Relaxed surfaces of SiTcW8 (P4/nmm)

Miller indices refer to the conventional cell with roughly a = 3.2 Å, c = 30.7 Å. A slab's termination, or an adsorbate's site, needn't be the most stable one. Unless it was free, the lattice is the bulk crystal's, which may come from another functional.

A (001) slab (2 Si, 2 Tc and 16 W atoms), relaxed in r2SCAN:
20
Lattice="3.1603 0 0 0 3.1603 0 0 0 44.1363" pbc="T T F"
Si 2.37 2.37 7.444
Tc 0.79 0.79 8.573
W 2.37 2.37 10.201
W 0.79 0.79 11.753
W 2.37 2.37 13.335
W 0.79 0.79 14.933
W 2.37 2.37 16.507
W 0.79 0.79 18.108
W 2.37 2.37 19.683
W 0.79 0.79 21.283
W 2.37 2.37 22.854
W 0.79 0.79 24.453
W 2.37 2.37 26.029
W 0.79 0.79 27.629
W 2.37 2.37 29.203
W 0.79 0.79 30.801
W 2.37 2.37 32.383
W 0.79 0.79 33.935
Tc 2.37 2.37 35.564
Si 0.79 0.79 36.692

A (001) slab with Tc2W16 beyond the crystal's formula (6 Si, 8 Tc and 64 W atoms), relaxed in r2SCAN:
78
Lattice="4.4694 0 0 0 4.4694 0 0 0 74.9312" pbc="T T F"
Si 3.352 0 7.589
Tc 1.117 0 8.711
Tc 3.352 2.235 8.711
W 1.117 2.235 10.121
W 3.352 0 10.23
W 1.117 0 11.784
W 3.352 2.235 11.784
W 1.117 2.235 13.335
W 3.352 0 13.353
W 1.117 0 14.956
W 3.352 2.235 14.956
W 3.352 0 16.525
W 1.117 2.235 16.521
W 1.117 0 18.125
W 3.352 2.235 18.125
W 3.352 0 19.699
W 1.117 2.235 19.696
W 1.117 0 21.296
W 3.352 2.235 21.296
W 3.352 0 22.873
W 1.117 2.235 22.873
W 1.117 0 24.465
W 3.352 2.235 24.465
W 3.352 0 26.047
W 1.117 2.235 26.047
W 1.117 0 27.637
W 3.352 2.235 27.637
W 3.352 0 29.223
W 1.117 2.235 29.223
W 1.117 0 30.803
W 3.352 2.235 30.803
W 3.352 0 32.398
W 1.117 2.235 32.398
W 1.117 0 33.906
W 3.352 2.235 33.906
Tc 3.352 0 35.623
Tc 1.117 2.235 35.623
Si 1.117 0 36.767
Si 3.352 2.235 36.767
Si 3.352 0 38.164
Si 1.117 2.235 38.164
Tc 1.117 0 39.308
Tc 3.352 2.235 39.308
W 3.352 0 41.026
W 1.117 2.235 41.026
W 1.117 0 42.533
W 3.352 2.235 42.533
W 3.352 0 44.128
W 1.117 2.235 44.128
W 1.117 0 45.708
W 3.352 2.235 45.708
W 3.352 0 47.294
W 1.117 2.235 47.294
W 1.117 0 48.885
W 3.352 2.235 48.884
W 3.352 0 50.466
W 1.117 2.235 50.466
W 1.117 0 52.059
W 3.352 2.235 52.059
W 3.352 0 53.635
W 1.117 2.235 53.635
W 1.117 0 55.235
W 3.352 2.235 55.232
W 3.352 0 56.806
W 1.117 2.235 56.806
W 1.117 0 58.41
W 3.352 2.235 58.407
W 3.352 0 59.975
W 1.117 2.235 59.975
W 1.117 0 61.596
W 3.352 2.235 61.578
W 3.352 0 63.147
W 1.117 2.235 63.147
W 3.352 2.235 64.702
W 1.117 0 64.811
Tc 3.352 0 66.221
Tc 1.117 2.235 66.221
Si 3.352 2.235 67.343

A (001) slab with Si2W10 beyond the crystal's formula (4 Si, 2 Tc and 26 W atoms), relaxed in r2SCAN:
32
Lattice="3.1603 0 0 0 3.1603 0 0 0 62.9945" pbc="T T F"
Si 2.37 2.37 7.783
W 0.79 0.79 8.989
W 2.37 2.37 10.555
W 0.79 0.79 12.158
W 2.37 2.37 13.711
W 0.79 0.79 15.322
W 2.37 2.37 16.889
W 0.79 0.79 18.492
W 2.37 2.37 20.068
W 0.79 0.79 21.665
W 2.37 2.37 23.246
W 0.79 0.79 24.831
W 2.37 2.37 26.425
W 0.79 0.79 27.934
Tc 2.37 2.37 29.652
Si 0.79 0.79 30.797
Si 2.37 2.37 32.197
Tc 0.79 0.79 33.343
W 2.37 2.37 35.061
W 0.79 0.79 36.57
W 2.37 2.37 38.164
W 0.79 0.79 39.748
W 2.37 2.37 41.33
W 0.79 0.79 42.926
W 2.37 2.37 44.502
W 0.79 0.79 46.105
W 2.37 2.37 47.672
W 0.79 0.79 49.283
W 2.37 2.37 50.837
W 0.79 0.79 52.44
W 2.37 2.37 54.006
Si 0.79 0.79 55.212
